Relaxed surfaces of TiTaN (P-3m1)

Miller indices refer to the conventional cell with roughly a = 3.0 Å, c = 9.8 Å. A slab's termination, or an adsorbate's site, needn't be the most stable one. Unless it was free, the lattice is the bulk crystal's, which may come from another functional.

A (10-12) slab (10 N, 10 Ta and 10 Ti atoms), relaxed in r2SCAN:
30
Lattice="3.0308 0 0 0 11.0134 0 0 0 24.5185" pbc="T T F"
N 1.515 0.928 7.519
Ta 0 2.42 7.6
N 0 6.466 7.553
Ti 1.515 7.829 7.595
Ta 1.515 4.99 7.875
Ti 0 10.57 7.857
Ta 1.515 1.117 9.794
Ti 0 6.64 9.782
N 0 10.596 9.919
N 1.515 5.186 9.97
Ti 1.515 9.128 10.1
Ta 0 3.652 10.164
Ti 1.515 5.38 12.078
Ta 0 10.861 12.055
N 1.515 9.323 12.206
N 0 3.947 12.313
Ti 0 7.89 12.44
Ta 1.515 2.409 12.463
Ti 0 4.141 14.419
Ta 1.515 9.617 14.355
N 0 8.083 14.548
N 1.515 2.674 14.6
Ta 0 1.139 14.724
Ti 1.515 6.629 14.737
Ta 0 8.28 16.644
Ti 1.515 2.699 16.661
Ti 0 5.441 16.924
Ta 1.515 10.85 16.918
N 0 1.328 16.999
N 1.515 6.803 16.966

A (10-12) slab with Ta2Ti2 beyond the crystal's formula (18 N, 20 Ta and 20 Ti atoms), relaxed in r2SCAN:
58
Lattice="6.0615 0 0 0 11.0134 0 0 0 24.5185" pbc="T T F"
N 1.518 0.907 7.493
N 0.008 6.46 7.546
N 3.027 6.459 7.545
Ta 3.064 2.411 7.616
Ta 6.046 2.415 7.616
Ti 1.519 7.837 7.613
Ti 4.549 7.801 7.578
Ta 1.516 4.986 7.885
Ta 4.548 4.975 7.879
Ti 0.051 10.494 7.865
Ti 2.981 10.493 7.864
Ta 4.547 1.113 9.734
Ta 1.517 1.1 9.777
Ti 0.002 6.647 9.779
Ti 3.031 6.647 9.78
N 0.003 10.584 9.937
N 3.03 10.584 9.936
N 1.516 5.185 9.973
N 4.546 5.186 9.97
Ti 1.515 9.133 10.117
Ti 4.547 9.142 10.086
Ta 0.005 3.649 10.162
Ta 3.026 3.647 10.161
Ti 1.513 5.377 12.079
Ti 4.549 5.375 12.079
Ta 3.035 10.869 12.057
Ta 6.058 10.868 12.06
N 1.515 9.327 12.215
N 4.546 9.324 12.205
N 0 3.946 12.313
N 3.031 3.942 12.303
Ti 3.033 7.893 12.439
Ti 6.059 7.894 12.44
Ta 1.511 2.401 12.462
Ta 4.55 2.402 12.459
Ti 3.031 4.136 14.402
Ti 6.061 4.128 14.432
Ta 1.52 9.622 14.358
Ta 4.541 9.62 14.356
N 0 8.084 14.549
N 3.03 8.084 14.546
N 1.516 2.685 14.583
N 4.543 2.685 14.582
Ta 3.029 1.156 14.742
Ti 1.515 6.623 14.738
Ti 4.544 6.622 14.739
Ta 6.061 1.143 14.785
Ta 3.03 8.283 16.633
Ta 6.06 8.294 16.64
Ti 1.565 2.777 16.654
Ti 4.495 2.776 16.653
Ti 3.027 5.432 16.905
Ti 6.059 5.468 16.941
Ta 1.482 10.859 16.903
Ta 4.562 10.855 16.902
N 3.028 1.349 17.025
N 1.519 6.81 16.973
N 4.538 6.81 16.973

A (10-12) slab with Ta2 beyond the crystal's formula (18 N, 20 Ta and 18 Ti atoms), relaxed in r2SCAN:
56
Lattice="3.0308 0 0 0 22.0269 0 0 0 24.5185" pbc="T T F"
N 1.515 0.92 7.527
N 1.515 11.966 7.532
Ta 0 2.435 7.566
Ta 0 13.462 7.63
N 0 17.494 7.58
Ti 1.515 18.858 7.612
Ta 1.515 4.826 7.874
Ti 0 10.622 7.895
Ta 1.515 16.023 7.905
Ti 0 21.564 7.874
Ta 1.515 1.117 9.79
Ti 0 6.598 9.765
Ta 1.515 12.126 9.807
Ti 0 17.665 9.817
N 1.515 5.19 9.947
N 0 10.584 9.913
N 0 21.615 9.927
N 1.515 16.212 10.006
Ti 1.515 9.16 10.13
Ti 1.515 20.155 10.11
Ta 0 3.661 10.159
Ta 0 14.678 10.19
Ta 0 10.859 12.045
Ti 1.515 5.365 12.069
Ti 1.515 16.433 12.121
Ta 0 21.874 12.067
N 1.515 9.311 12.178
N 1.515 20.348 12.203
N 0 3.935 12.316
N 0 14.972 12.34
Ti 0 7.85 12.397
Ti 0 18.918 12.45
Ta 1.515 2.409 12.452
Ta 1.515 13.424 12.473
Ta 1.515 9.604 14.329
Ti 0 4.128 14.408
Ti 0 15.123 14.389
Ta 1.515 20.622 14.359
N 0 8.071 14.512
N 1.515 2.668 14.591
N 1.515 13.699 14.606
N 0 19.093 14.572
Ta 0 1.139 14.728
Ti 1.515 6.618 14.702
Ta 0 12.157 14.711
Ti 1.515 17.685 14.753
Ti 1.515 2.719 16.645
Ta 0 8.26 16.614
Ti 1.515 13.66 16.624
Ta 0 19.457 16.645
Ti 0 5.425 16.907
N 1.515 6.789 16.938
Ta 1.515 10.821 16.888
N 0 1.336 16.992
N 0 12.316 16.986
Ta 1.515 21.848 16.953
